Relaxed structures from a DFT study of these cases:
- Ti on Zr's site in Al3Zr (I4/mmm)
- Ti on Al's site in Al3Zr (I4/mmm)

They can include metastable forms and reference structures, such as a clean host or a free molecule. Learned potentials proposed many of the starting structures, and made any amorphous part.

A periodic cell (Al150TiZr49), relaxed in r2SCAN:
200
Lattice="10.0055 -10.0055 -8.6106 10.0055 10.0055 8.6106 -10.0055 -10.0055 8.6106" pbc="T T T"
Al 8.004 -8.005 -6.45
Al 6.004 -12.007 -4.304
Al 8.004 -10.006 -4.304
Al 6.004 -8.005 -4.304
Al 10.005 -8.005 -4.304
Al 8.004 -6.005 -4.305
Al 12.008 -6.003 -4.305
Al 6.006 -10.009 -2.152
Al 6.005 -6.006 -2.161
Al 10.004 -6.006 -2.161
Zr 4.009 -12.007 -2.04
Zr 4.005 -8.007 -2.042
Zr 8.004 -8.011 -2.04
Zr 4.002 -4.003 -2.045
Zr 8.004 -4.003 -2.045
Zr 12.007 -4.003 -2.045
Al 0.001 -18.01 -0.002
Al 2.004 -16.007 0.002
Al 0 -14.008 0
Al 4.011 -14.003 0.003
Al 2.004 -12.007 0.001
Al 6.033 -12.007 0.032
Al 0 -10.005 0
Al 4.011 -10.01 0.003
Al 8.004 -10.035 0.032
Al 2.004 -8.006 0.002
Al 6.008 -8.013 0.003
Al 10.001 -8.013 0.003
Al 0.001 -6.003 -0.002
Al 4.004 -6.006 0.002
Al 8.004 -6.006 0.001
Al 12.005 -6.006 0.002
Al 2.001 -4.003 -0.002
Al 6.003 -4.003 0
Al 10.006 -4.003 0
Al 14.008 -4.003 -0.002
Al 4.001 -2.001 -0.001
Al 8.004 -2.001 0
Al 12.008 -2.001 -0.001
Al 16.008 -2.001 -0.003
Al 6.003 0 0
Al 10.006 0 0
Zr 0.001 -16.009 2.045
Zr 0.001 -12.007 2.045
Zr 4.001 -12.007 2.046
Zr 0.001 -8.004 2.045
Zr 4.012 -8.014 2.046
Zr 8.004 -8.003 2.046
Zr 0 -4.003 2.044
Zr 4.002 -4.003 2.045
Zr 8.004 -4.003 2.045
Zr 12.007 -4.003 2.045
Zr 0 0 2.044
Zr 4.002 0.001 2.045
Zr 8.004 0.001 2.045
Zr 12.007 0.001 2.045
Zr 16.008 0 2.044
Al -2.001 -14.008 2.161
Al 2.003 -14.007 2.163
Al -2.001 -10.005 2.161
Al 2.003 -10.006 2.163
Al 6.04 -10.042 2.158
Al -2.001 -6.003 2.161
Al 2.004 -6.006 2.161
Al 6.003 -6.005 2.163
Al 10.005 -6.005 2.163
Al -2.001 -2.001 2.159
Al 2.001 -2.001 2.161
Al 6.003 -2.001 2.161
Al 10.006 -2.001 2.161
Al 14.008 -2.001 2.161
Al 2.004 2.004 2.161
Al 6.003 2.003 2.163
Al 10.005 2.003 2.163
Al 14.005 2.004 2.161
Al -4.003 -14.008 4.306
Al 0 -14.008 4.306
Al 4.008 -14.004 4.301
Al -2.001 -12.007 4.305
Al 2.001 -12.007 4.305
Al 6.023 -12.007 4.283
Al -4.003 -10.005 4.306
Al 0 -10.005 4.306
Al 4.008 -10.009 4.301
Al 8.004 -10.025 4.283
Al -2.001 -8.003 4.306
Al 2.003 -8.005 4.305
Al 6.007 -8.011 4.301
Al 10.002 -8.011 4.301
Al -4.002 -6.003 4.307
Al 0 -6.003 4.307
Al 4.003 -6.005 4.305
Al 8.004 -6.003 4.305
Al 12.006 -6.005 4.305
Al -2.001 -4.001 4.306
Al 2.001 -4.002 4.307
Al 6.002 -4.003 4.306
Al 10.006 -4.003 4.306
Al 14.008 -4.002 4.307
Al -0.001 -2.001 4.306
Al 4 -2.001 4.306
Al 8.004 -2.001 4.305
Al 12.008 -2.001 4.306
Al 2.001 0 4.307
Al 6.002 0 4.306
Al 10.006 0 4.306
Al 14.008 0 4.307
Al 4.003 2.003 4.305
Al 8.004 2.001 4.305
Al 12.006 2.003 4.305
Al 6.007 4.008 4.301
Al 10.002 4.008 4.301
Al 14.006 4.003 4.305
Al -4.003 -12.007 6.45
Al 0 -12.007 6.45
Al 4.003 -12.007 6.445
Al 4.002 -8.005 6.449
Al 8.004 -8.006 6.445
Al 8.004 -4.003 6.45
Al 8.004 0 6.45
Al 4.002 4.002 6.449
Al 8.004 4.003 6.445
Al 12.006 4.002 6.449
Al -4.001 -8.002 6.45
Al -0.001 -8.002 6.45
Al -3.999 -3.999 6.459
Al -0.003 -3.999 6.459
Al 4 -4.001 6.45
Al 12.009 -4.001 6.45
Al -0.003 -0.003 6.459
Al 4 -0.001 6.45
Al 12.009 -0.001 6.45
Zr -6.004 -10.005 6.565
Zr -2.001 -10.005 6.566
Zr 2.001 -10.005 6.565
Zr 6.006 -10.008 6.558
Zr -6.001 -6.001 6.568
Zr -2.001 -5.997 6.571
Zr 1.998 -6.001 6.568
Zr 6.002 -6.004 6.565
Zr 10.006 -6.004 6.565
Zr -2.001 -2.001 6.561
Zr 1.994 -2.001 6.571
Zr 6.002 -2.001 6.566
Zr 10.006 -2.001 6.566
Zr 1.998 1.998 6.568
Zr 6.002 2.001 6.565
Zr 10.006 2.001 6.565
Zr 6.006 6.006 6.558
Zr 10.003 6.006 6.558
Al -8.005 -10.005 8.609
Al 4.003 -10.005 8.609
Al 8.004 -10.005 8.607
Al -6.002 -8.001 8.612
Al -2.001 -8.002 8.611
Al 2 -8.001 8.612
Al 6.002 -8.005 8.609
Al -3.997 -5.994 8.614
Al -0.005 -5.994 8.614
Al 3.999 -6.002 8.612
Al 8.004 -6.005 8.61
Al -2.001 -3.973 8.642
Al 1.992 -3.997 8.614
Al 6.003 -4.003 8.611
Al -0.03 -2.001 8.642
Al 4 -2.001 8.611
Al 8.004 -2.001 8.611
Al 1.992 -0.005 8.614
Al 6.003 0 8.611
Al 3.999 2 8.612
Al 8.004 2.003 8.61
Al 6.002 4.003 8.609
Al 8.004 6.002 8.607
Al 10.006 8.004 8.607
Zr -5.994 -5.994 10.657
Zr -2.001 -6.005 10.657
Zr 1.992 -5.994 10.657
Zr 6.003 -6.004 10.656
Ti -2.001 -2.001 10.654
Zr 2.002 -2.001 10.657
Zr 6.003 -2.001 10.655
Zr 1.992 1.992 10.657
Zr 6.003 2.001 10.656
Zr 6.003 6.003 10.655
Al -3.965 -3.965 10.769
Al -0.037 -3.965 10.769
Al 4 -4.002 10.773
Al -0.037 -0.037 10.769
Al 4 0 10.773
Al 3.999 3.999 10.772
Al -2.001 -3.983 12.893
Al 1.995 -3.999 12.912
Al -0.019 -2.001 12.893
Al 4.002 -2.001 12.916
Al 1.995 -0.004 12.912
Al 4.001 2.001 12.916
Al -2.001 -2.001 15.059
Al 2 -2.001 15.056
Al 2.001 2.001 15.06
Zr -0.002 -0.002 15.168

A periodic cell (Al149TiZr50, net moment 1.6 μB), relaxed in r2SCAN:
200
Lattice="10.0055 -10.0055 -8.6106 10.0055 10.0055 8.6106 -10.0055 -10.0055 8.6106" pbc="T T T"
Al 8.004 -11.994 -6.508
Al 8.004 -8.017 -6.508
Al 12.012 -7.995 -6.462
Al 6.018 -12.015 -4.307
Al 8.004 -10.005 -4.297
Al 6.018 -7.996 -4.307
Al 9.991 -7.996 -4.307
Al 8.004 -6.001 -4.308
Al 12.008 -6.003 -4.305
Al 6.008 -10.005 -2.167
Al 10.001 -10.005 -2.167
Al 6.005 -6.001 -2.164
Al 10.004 -6.001 -2.164
Zr 4.005 -12.006 -2.045
Zr 4.005 -8.005 -2.045
Zr 8.004 -8 -2.035
Zr 4.003 -4.003 -2.043
Zr 8.004 -3.998 -2.041
Zr 12.006 -4.003 -2.043
Al 1.996 -16.014 0
Al 0.001 -14.005 0
Al 4.004 -14.007 0
Al 2.002 -12.004 0
Al 6.002 -12.008 0
Al 0.001 -10.005 0
Al 4.002 -10.005 0
Al 8.004 -10.005 0
Al 2.002 -8.007 0
Al 6.002 -8.003 0
Al 10.006 -8.003 0
Al 0.001 -6.006 0
Al 4.004 -6.004 0
Al 8.004 -5.999 0
Al 12.005 -6.004 0
Al 1.996 -3.997 0
Al 6.003 -4.001 0
Al 10.006 -4.001 0
Al 14.012 -3.997 0
Al 4.004 -2.001 0
Al 8.004 -1.999 0
Al 12.005 -2.001 0
Al 16.021 -1.99 0
Al 1.994 0 0
Al 6.004 0 0
Al 10.005 0 0
Al 14.014 0 0
Ti 18.01 0 0
Zr 0.001 -12.004 2.045
Zr 4.005 -12.006 2.045
Zr 0.001 -8.007 2.045
Zr 4.005 -8.005 2.045
Zr 8.004 -8 2.035
Zr 4.003 -4.003 2.043
Zr 8.004 -3.998 2.041
Zr 12.006 -4.003 2.043
Zr 4.003 0 2.044
Zr 8.004 0 2.045
Zr 12.006 0 2.044
Zr 0.003 -15.996 2.051
Zr 0.003 -4.015 2.051
Al 2.006 -2.01 2.148
Al 14.003 -2.01 2.148
Zr 0.024 0 2.082
Zr 15.985 0 2.082
Al 14.003 2.01 2.148
Al -2.001 -14.003 2.165
Al 2.002 -14.004 2.165
Al -2.001 -10.005 2.163
Al 2.003 -10.005 2.164
Al 6.008 -10.005 2.167
Al 10.001 -10.005 2.167
Al -2.001 -6.008 2.165
Al 2.002 -6.007 2.165
Al 6.005 -6.001 2.164
Al 10.004 -6.001 2.164
Al 6.003 -2 2.164
Al 10.006 -2 2.164
Al 6.003 2 2.164
Al 10.006 2 2.164
Al -4.002 -14.005 4.307
Al -0.001 -14.005 4.307
Al 4.001 -14.008 4.305
Al -2.001 -12.005 4.306
Al 2.002 -12.007 4.306
Al 6.018 -12.015 4.307
Al -4.003 -10.005 4.306
Al 0.001 -10.005 4.306
Al 4 -10.005 4.311
Al 8.004 -10.005 4.297
Al -2.001 -8.006 4.306
Al 2.002 -8.004 4.306
Al 6.018 -7.996 4.307
Al 9.991 -7.996 4.307
Al -4.002 -6.006 4.307
Al -0.001 -6.006 4.307
Al 4.001 -6.003 4.305
Al 8.004 -6.001 4.308
Al 12.008 -6.003 4.305
Al -2.001 -4.005 4.303
Al 2.002 -4.002 4.306
Al 6.004 -4 4.304
Al 10.005 -4 4.304
Al 14.006 -4.002 4.306
Al -0.015 -2.01 4.304
Al 4.001 -2.001 4.305
Al 8.004 -1.999 4.305
Al 12.008 -2.001 4.305
Al 2.003 0 4.3
Al 6.002 0 4.305
Al 10.006 0 4.305
Al 14.006 0 4.3
Al 4.001 2.001 4.305
Al 8.004 1.999 4.305
Al 12.008 2.001 4.305
Al 6.004 4 4.304
Al 10.005 4 4.304
Al 14.006 4.002 4.306
Al -4.003 -12.006 6.447
Al 0 -12.006 6.447
Al -4.003 -8.005 6.447
Al 0 -8.005 6.447
Al -4 -4.004 6.447
Al -0.002 -4.004 6.447
Al 4.001 -3.998 6.446
Al 8.004 -3.997 6.446
Al 12.008 -3.998 6.446
Al 4 0 6.447
Al 8.004 0 6.448
Al 12.009 0 6.447
Al 4.001 3.998 6.446
Al 8.004 3.997 6.446
Al 12.008 3.998 6.446
Al 3.997 -12.016 6.462
Al 8.004 -11.994 6.508
Zr 5.98 -10.005 6.529
Al 3.997 -7.995 6.462
Al 8.004 -8.017 6.508
Al 12.012 -7.995 6.462
Zr -6.002 -10.005 6.567
Zr -2.001 -10.005 6.566
Zr 2 -10.005 6.567
Zr -6.003 -6.002 6.568
Zr -2.001 -6.008 6.57
Zr 2.001 -6.002 6.568
Zr 6 -5.991 6.56
Zr 10.009 -5.991 6.56
Zr -2.001 -2.005 6.575
Zr 1.999 -2 6.565
Zr 6.003 -1.999 6.565
Zr 10.006 -1.999 6.565
Zr 1.999 2 6.565
Zr 6.003 1.999 6.565
Zr 10.006 1.999 6.565
Zr 6 5.991 6.56
Zr 10.009 5.991 6.56
Al -6.001 -8.004 8.611
Al -2.001 -8.007 8.611
Al 1.999 -8.004 8.611
Al 6.015 -8.016 8.611
Al 9.994 -8.016 8.611
Al -4.002 -6.005 8.611
Al 0 -6.005 8.611
Al 4.007 -6.009 8.611
Al 8.004 -6.012 8.611
Al -2.001 -4.007 8.611
Al 2 -4.001 8.611
Al 6.003 -4 8.611
Al 0.001 -2.002 8.611
Al 4.001 -1.998 8.611
Al 8.004 -1.999 8.611
Al 2.001 0 8.611
Al 6.002 0 8.611
Al 4.001 1.998 8.611
Al 8.004 1.999 8.611
Al 6.003 4 8.611
Al 8.004 6.012 8.611
Al 9.994 8.016 8.611
Zr -2.001 -2.005 10.646
Zr -6.003 -6.002 10.654
Zr -2.001 -6.008 10.652
Zr 2.001 -6.002 10.654
Zr 6 -5.991 10.661
Zr 1.999 -2 10.656
Zr 6.003 -1.999 10.656
Zr 1.999 2 10.656
Zr 6.003 1.999 10.656
Zr 6 5.991 10.661
Al -4 -4.004 10.774
Al -0.002 -4.004 10.774
Al 4.001 -3.998 10.775
Al 4 0 10.774
Al 4.001 3.998 10.775
Al -2.001 -4.005 12.918
Al 2.002 -4.002 12.915
Al -0.015 -2.01 12.917
Al 4.001 -2.001 12.916
Al 2.003 0 12.921
Al 4.001 2.001 12.916
Al 2.006 -2.01 15.073
Zr 0.024 0 15.139

A periodic cell (Al149TiZr50), relaxed in r2SCAN:
200
Lattice="10.0055 -10.0055 -8.6106 10.0055 10.0055 8.6106 -10.0055 -10.0055 8.6106" pbc="T T T"
Al 8.006 -8.007 -6.451
Al 6.008 -12.007 -4.302
Al 8.006 -10.008 -4.305
Al 6.007 -8.008 -4.305
Al 10.005 -8.009 -4.308
Al 8.008 -6.005 -4.306
Al 12.003 -6.005 -4.306
Al 6.006 -10.007 -2.16
Al 6.009 -6.007 -2.159
Al 10.005 -6.004 -2.159
Zr 4.004 -12.007 -2.043
Zr 4.005 -8.007 -2.045
Zr 8.009 -8.008 -2.04
Zr 4.019 -4.008 -2.038
Zr 8.007 -4.003 -2.046
Zr 12.003 -4.003 -2.046
Zr 15.992 -4.008 -2.038
Al 2.001 -16.008 -0.004
Al 0 -14.009 -0.001
Al 4.001 -14.007 0.004
Al 2.002 -12.007 0.001
Al 6.013 -12.007 0.011
Al 0 -10.004 -0.001
Al 4.001 -10.006 0.004
Al 8.012 -10.003 0.008
Al 2.001 -8.005 -0.004
Al 6.002 -8.001 0.002
Al 10.005 -7.998 0.005
Al 4.006 -6.005 -0.002
Al 8 -5.999 0
Al 12.01 -5.999 0
Al 2.004 -3.994 -0.008
Al 6.007 -4.006 0
Al 10.005 -4.001 0
Al 14.004 -4.006 0
Al 0 -2.001 0.001
Al 4.008 -2.001 -0.005
Al 8.005 -2.001 0
Al 12.006 -2.001 0
Al 16.003 -2.001 -0.005
Al 2.004 -0.008 -0.008
Al 10.005 -0.001 0
Al 18.007 -0.008 -0.008
Zr 0 -16.01 2.043
Zr 0 -12.007 2.045
Zr 4.002 -12.007 2.049
Zr 0 -8.003 2.043
Zr 3.999 -8.002 2.045
Zr 7.999 -7.987 2.038
Zr 12.012 -7.987 2.038
Zr 0 -4 2.045
Zr 3.998 -3.997 2.04
Zr 8.004 -3.999 2.046
Zr 12.007 -3.999 2.046
Zr 0 -0.002 2.045
Zr 3.998 -0.005 2.04
Zr 8.004 -0.003 2.046
Zr 12.007 -0.003 2.046
Zr 16.012 -0.005 2.04
Zr 7.993 -12.007 2.053
Al -1.999 -14.009 2.162
Al 1.999 -14.009 2.162
Al -1.999 -10.005 2.162
Al 1.999 -10.005 2.162
Al 5.998 -9.995 2.176
Al -1.999 -6 2.16
Al 1.999 -6 2.16
Al 5.999 -5.998 2.159
Al 10.005 -5.996 2.158
Al -1.998 -2.001 2.164
Al 1.998 -2.001 2.164
Al 6.003 -2.001 2.159
Al 10.005 -2.001 2.163
Al 14.008 -2.001 2.159
Al 1.999 1.998 2.16
Al 5.999 1.996 2.159
Al 10.005 1.994 2.158
Al 14.012 1.996 2.159
Al -3.995 -14.012 4.308
Al 0 -14.009 4.305
Al 3.995 -14.012 4.308
Al -2 -12.007 4.306
Al 2 -12.007 4.306
Al 5.995 -12.007 4.32
Al -3.995 -10.002 4.308
Al 0 -10.004 4.305
Al 3.995 -10.002 4.308
Al 8.001 -10.003 4.305
Al -1.997 -8.003 4.305
Al 1.997 -8.003 4.305
Al 6.003 -8.004 4.305
Al 10.005 -7.996 4.291
Al -3.999 -6 4.305
Al 0 -5.999 4.302
Al 3.999 -6 4.305
Al 8.001 -5.996 4.303
Al 12.01 -5.996 4.303
Al -1.999 -4 4.305
Al 1.999 -4 4.305
Al 6.002 -3.998 4.306
Al 10.005 -4.001 4.305
Al 14.009 -3.998 4.306
Al 0 -2.001 4.305
Al 3.998 -2.001 4.308
Al 8.003 -2.001 4.305
Al 12.008 -2.001 4.305
Al 1.999 -0.002 4.305
Al 6.002 -0.004 4.306
Al 10.005 -0.001 4.305
Al 14.009 -0.004 4.306
Al 3.999 1.998 4.305
Al 8.001 1.994 4.303
Al 12.01 1.994 4.303
Al 6.003 4.002 4.305
Al 10.005 3.993 4.291
Al 14.008 4.002 4.305
Al 0 -12.007 6.448
Al 7.994 -7.999 6.434
Al 0 -3.999 6.447
Al 8.003 -4 6.449
Al 12.007 -4 6.449
Al 0 -0.003 6.447
Al 8.003 -0.002 6.449
Al 12.007 -0.002 6.449
Al 7.994 3.997 6.434
Al 12.017 3.997 6.434
Al -3.995 -12.007 6.452
Al 3.995 -12.007 6.452
Al -3.997 -8 6.452
Al 0 -8.004 6.452
Al 3.997 -8 6.452
Al -3.999 -4 6.451
Al 3.999 -4 6.451
Al 3.999 -0.002 6.451
Al 3.997 3.998 6.452
Zr -5.986 -10 6.572
Zr -1.998 -10.005 6.565
Zr 1.998 -10.005 6.565
Zr 5.986 -10 6.572
Zr 10.005 -9.994 6.558
Zr -6.001 -6 6.565
Zr -1.996 -6 6.571
Zr 1.996 -6 6.571
Zr 6.001 -6 6.565
Zr 10.005 -6.003 6.561
Zr -1.999 -2.001 6.566
Zr 1.999 -2.001 6.566
Zr 6.002 -2.001 6.568
Zr 10.005 -2.001 6.565
Zr 1.996 1.997 6.571
Zr 6.001 1.998 6.565
Zr 10.005 2.001 6.561
Zr 10.005 5.992 6.558
Al -3.998 -10.002 8.61
Al 3.998 -10.002 8.61
Al -6 -8.003 8.609
Al -2.005 -8.008 8.611
Al 2.005 -8.008 8.611
Al 6 -8.003 8.609
Al 10.005 -8.014 8.599
Al -4.003 -6.007 8.612
Al 0 -6.009 8.616
Al 4.003 -6.007 8.612
Al 8.005 -6.002 8.607
Al -1.993 -4.005 8.619
Al 1.993 -4.005 8.619
Al 6.004 -4.002 8.615
Al 0 -2.001 8.61
Al 3.993 -2.001 8.622
Al 8.003 -2.001 8.612
Al 1.993 0.002 8.619
Al 6.004 0 8.615
Al 4.003 2.005 8.612
Al 8.005 2 8.607
Al 6 4.001 8.609
Al 10.005 4.011 8.599
Al 8.002 6.011 8.602
Zr -2.007 -6.02 10.649
Zr 2.007 -6.02 10.649
Zr -6.006 -6.006 10.656
Zr 6.006 -6.006 10.656
Zr 2.012 -2.001 10.663
Zr 6.004 -2.001 10.66
Zr 6.006 2.003 10.656
Zr 6.007 6.008 10.65
Al -4.007 -4.013 10.787
Al 0 -3.998 10.826
Al 4.007 -4.013 10.787
Al 0 -0.004 10.826
Al 4.007 0.011 10.787
Al 4.006 4.008 10.769
Al -2.004 -4.005 12.916
Al 2.004 -4.005 12.916
Ti 0 -2.001 12.916
Al 4.011 -2.001 12.931
Al 2.004 0.003 12.916
Al 4.002 2.001 12.916
Al -1.997 -2.001 15.005
Al 1.997 -2.001 15.005
Al 2.012 2.006 15.045

A periodic cell (Al149TiZr50), relaxed in r2SCAN:
200
Lattice="10.0055 -10.0055 -8.6106 10.0055 10.0055 8.6106 -10.0055 -10.0055 8.6106" pbc="T T T"
Al 8.004 -8.009 -6.456
Al 6.006 -12.007 -4.311
Al 8.004 -10.008 -4.311
Al 6.008 -8.011 -4.307
Al 10.001 -8.011 -4.307
Al 8.004 -6.007 -4.307
Al 11.999 -6.011 -4.307
Al 6.007 -10.009 -2.157
Al 6.006 -6.007 -2.161
Al 10.003 -6.007 -2.161
Zr 4.006 -12.007 -2.042
Zr 4.01 -8.012 -2.043
Zr 8.004 -8.009 -2.042
Zr 4.009 -4.003 -2.045
Zr 8.004 -4.004 -2.047
Zr 11.999 -4.003 -2.045
Al 16.055 -2.001 -0.054
Al 2.001 -16.004 -0.002
Al 0.001 -14.005 -0.001
Al 4.005 -14.005 0.005
Al 2.003 -12.007 0.001
Al 6.012 -12.007 0.013
Al 0.001 -10.008 -0.001
Al 4.005 -10.008 0.005
Al 8.004 -10.014 0.013
Al 2.001 -8.009 -0.002
Al 6.006 -8.007 0.005
Al 10.003 -8.007 0.005
Al 4.007 -6.003 -0.002
Al 8.004 -6.005 0.001
Al 12.002 -6.003 -0.002
Al 2.004 -3.995 0.001
Al 6.006 -4.003 -0.001
Al 10.003 -4.003 -0.001
Al 14.005 -3.995 0.001
Al 4.013 -2.001 -0.002
Al 8.004 -2.001 -0.002
Al 11.995 -2.001 -0.002
Al 2.004 -0.007 0.001
Al 6.006 0.001 -0.001
Al 10.003 0.001 -0.001
Al 14.005 -0.007 0.001
Zr -0.003 -16.01 2.042
Zr 0 -12.007 2.044
Zr -0.003 -8.003 2.042
Zr 3.995 -7.997 2.04
Zr -0.003 -4 2.036
Zr 4.001 -4 2.042
Zr 8.004 -4.002 2.044
Zr 12.008 -4 2.042
Zr -0.003 -0.003 2.036
Zr 4.001 -0.003 2.042
Zr 8.004 0 2.044
Zr 12.008 -0.003 2.042
Zr 16.011 -0.003 2.036
Zr 4.005 -12.007 2.056
Zr 8.004 -8.007 2.056
Al -2.001 -2.001 2.134
Al -2.001 -14.007 2.161
Al 2 -14.008 2.164
Al -2.001 -10.006 2.161
Al 2 -10.005 2.164
Al 5.997 -9.999 2.168
Al -2.001 -5.998 2.155
Al 1.998 -6 2.164
Al 6.003 -6.002 2.164
Al 10.006 -6.002 2.164
Al 1.996 -2.001 2.155
Al 6.004 -2.001 2.161
Al 10.005 -2.001 2.161
Al 14.013 -2.001 2.155
Al 1.998 1.998 2.164
Al 6.003 2 2.164
Al 10.006 2 2.164
Al 14.011 1.998 2.164
Al -3.999 -14.01 4.304
Al -0.003 -14.01 4.304
Al 3.982 -14.021 4.305
Al -2.001 -12.007 4.304
Al 1.992 -12.007 4.307
Al 5.957 -12.007 4.325
Al -3.999 -10.003 4.304
Al -0.003 -10.003 4.304
Al 3.982 -9.993 4.305
Al 8.004 -9.96 4.325
Al -2.001 -8 4.303
Al 1.994 -7.996 4.304
Al 5.99 -7.985 4.305
Al 10.018 -7.985 4.305
Al -3.998 -5.997 4.304
Al -0.004 -5.997 4.304
Al 3.994 -5.996 4.304
Al 8.004 -5.994 4.307
Al 12.015 -5.996 4.304
Al -2.001 -4 4.3
Al 1.995 -3.998 4.304
Al 6.001 -3.999 4.304
Al 10.008 -3.999 4.304
Al 14.014 -3.998 4.304
Al -0.003 -2.001 4.3
Al 3.998 -2.001 4.303
Al 8.004 -2.001 4.304
Al 12.011 -2.001 4.303
Al 1.995 -0.004 4.304
Al 6.001 -0.003 4.304
Al 10.008 -0.003 4.304
Al 14.014 -0.004 4.304
Al 3.994 1.994 4.304
Al 8.004 1.992 4.307
Al 12.015 1.994 4.304
Al 5.99 3.982 4.305
Al 10.018 3.982 4.305
Al 14.015 3.994 4.304
Al -3.998 -12.007 6.449
Al -0.004 -12.007 6.449
Al -4 -8.001 6.45
Al -0.002 -8.001 6.45
Al 3.999 -4 6.45
Al 8.004 -3.998 6.449
Al 12.01 -4 6.45
Al 3.999 -0.002 6.45
Al 8.004 -0.004 6.449
Al 12.01 -0.002 6.45
Al 3.994 -12.007 6.454
Zr 5.96 -9.962 6.55
Al 3.99 -7.992 6.457
Al 8.004 -7.996 6.454
Al -3.999 -3.999 6.454
Al -0.004 -3.999 6.454
Al -0.004 -0.004 6.454
Al 3.99 3.99 6.457
Al 8.004 3.994 6.454
Al 12.018 3.99 6.457
Zr 5.96 5.96 6.55
Zr 10.049 5.96 6.55
Zr -5.996 -10.005 6.565
Zr -2.001 -10.003 6.564
Zr 1.994 -10.005 6.565
Zr -5.996 -5.996 6.568
Zr -2.001 -5.999 6.569
Zr 1.993 -5.996 6.568
Zr 6.003 -5.996 6.565
Zr 10.006 -5.996 6.565
Zr -2.001 -2.001 6.566
Zr 1.997 -2.001 6.569
Zr 6.001 -2.001 6.564
Zr 10.008 -2.001 6.564
Zr 1.993 1.993 6.568
Zr 6.003 1.994 6.565
Zr 10.006 1.994 6.565
Al 8.004 -10.052 8.556
Al -5.999 -8.005 8.609
Al -2.001 -8.003 8.611
Al 1.997 -8.005 8.609
Al 6.011 -8.002 8.611
Al 9.998 -8.002 8.611
Al -3.999 -6.001 8.615
Al -0.003 -6.001 8.615
Al 4.002 -5.999 8.609
Al 8.004 -5.992 8.609
Al -2.001 -3.994 8.624
Al 1.999 -3.999 8.615
Al 6.003 -4 8.61
Al -0.008 -2.001 8.624
Al 4.001 -2.001 8.611
Al 8.004 -2.001 8.609
Al 1.999 -0.003 8.615
Al 6.003 -0.003 8.61
Al 4.002 1.997 8.609
Al 8.004 1.99 8.609
Al 6.011 3.999 8.611
Al 9.998 3.999 8.611
Al 8.004 6.05 8.556
Al 9.959 8.004 8.556
Zr 6.006 6.006 10.647
Zr -6.01 -6.01 10.651
Zr -2.001 -6.001 10.667
Zr 2.008 -6.01 10.651
Zr 6.006 -6.005 10.653
Zr -2.001 -2.001 10.712
Zr 1.999 -2.001 10.667
Zr 6.004 -2.001 10.654
Zr 2.008 2.008 10.651
Zr 6.006 2.003 10.653
Al -4.008 -4.008 10.779
Al 0.006 -4.008 10.779
Al 4.004 -4.003 10.775
Al 0.006 0.006 10.779
Al 4.004 0.001 10.775
Al 4.006 4.006 10.774
Al -2.001 -4.048 12.935
Al 2.021 -4.015 12.916
Al 0.046 -2.001 12.935
Al 4.011 -2.001 12.918
Al 2.021 0.013 12.916
Al 4.009 2.009 12.914
Ti -2.001 -2.001 14.873
Al 2.009 -2.001 15.065
Al 2.013 2.013 15.068
Zr 0.043 0.043 15.16
